Relaxed structures from a DFT study of the aqueous cleavage of the Si-N bond of Si(OH)3-N(SiH3)2 (a cluster model of silicon nitride) by NH3; 3 further explicit waters

They can include metastable forms and fragments. Learned potentials proposed many of the starting structures.

The reactants' complex (18 H, 2 N, 6 O and 3 Si atoms, singlet), relaxed in B3LYP-D4 in a continuum of water:
29
pbc="F F F"
O 0.396 -2.274 -0.065
Si 0.21 -0.738 -0.7
O -1.252 -0.138 -0.511
O 0.68 -0.896 -2.273
N 1.343 0.224 0.206
Si 0.724 1.585 1.094
Si 3.04 -0.145 0.273
N -2.511 -0.73 1.725
O -0.014 1.282 -3.783
O -1.995 1.878 -2.006
O -0.306 -2.364 2.625
H -0.001 -3.009 -0.556
H -1.822 -1.315 2.239
H 0.483 -0.123 -2.86
H 1.887 2.219 1.772
H 0.092 2.605 0.221
H -0.252 1.194 2.141
H 3.468 -0.502 1.652
H 3.327 -1.291 -0.622
H 3.863 1.016 -0.157
H -2.734 0.104 2.277
H -3.369 -1.265 1.568
H 0.027 -2.392 1.698
H 0.663 1.975 -3.768
H -0.738 1.613 -3.189
H -1.801 2.685 -1.505
H -1.729 1.12 -1.392
H -2.05 -0.451 0.78
H 0.368 -1.868 3.115

The products' complex (18 H, 2 N, 6 O and 3 Si atoms, singlet), relaxed in B3LYP-D4 in a continuum of water:
29
pbc="F F F"
O 1.882 0.187 2.724
Si 1.451 0.699 1.184
O 2.457 1.707 0.302
O 2.042 -0.717 0.348
N -1.024 -1.338 -1.313
Si -1.222 -2.865 -0.505
Si -2.277 -0.381 -2.051
N 0.872 2.36 2.096
O -0.155 0.533 0.738
O -2.43 2.019 1.087
O 1.787 -0.876 -2.359
H 2.339 -0.667 2.746
H 3.017 1.24 -0.335
H 1.674 -1.563 0.643
H -0.054 -3.095 0.381
H -2.465 -2.798 0.3
H -1.324 -4.019 -1.438
H -2.661 -0.867 -3.404
H -1.805 1.018 -2.184
H -3.471 -0.439 -1.177
H 1.653 2.823 2.569
H 0.475 3.041 1.442
H 1.939 -0.779 -1.385
H -0.113 -1.244 -1.792
H 0.158 2.181 2.807
H -2.562 2.473 0.242
H -1.602 1.499 0.961
H -0.373 -0.163 0.078
H 1.792 0.03 -2.702

An intermediate (18 H, 2 N, 6 O and 3 Si atoms, singlet), relaxed in B3LYP-D4 in a continuum of water:
29
pbc="F F F"
O 1.247 0.337 -0.717
Si -0.241 -0.228 -0.779
O -0.849 -1.236 0.393
O -1.357 0.333 -1.882
N -0.98 1.369 0.432
Si -0.576 1.049 2.143
Si -2.69 1.779 0.113
N 0.245 -1.766 -1.936
O 1.019 -3.092 1.136
O 1.582 2.863 -0.208
O 2.94 -1.286 0.439
H -0.388 2.157 0.122
H -0.27 -1.997 0.647
H -1.528 -0.174 -2.687
H -1.696 0.301 2.75
H 0.703 0.327 2.265
H -0.455 2.362 2.825
H -3.488 0.542 0.014
H -2.791 2.628 -1.088
H -3.189 2.555 1.28
H 0.943 -2.356 -1.471
H 0.671 -1.46 -2.817
H -0.539 -2.382 -2.178
H 1.795 -2.512 0.915
H 1.117 -3.875 0.573
H 1.638 3.331 -1.053
H 1.519 1.882 -0.452
H 2.318 -0.616 0.003
H 3.298 -0.837 1.218
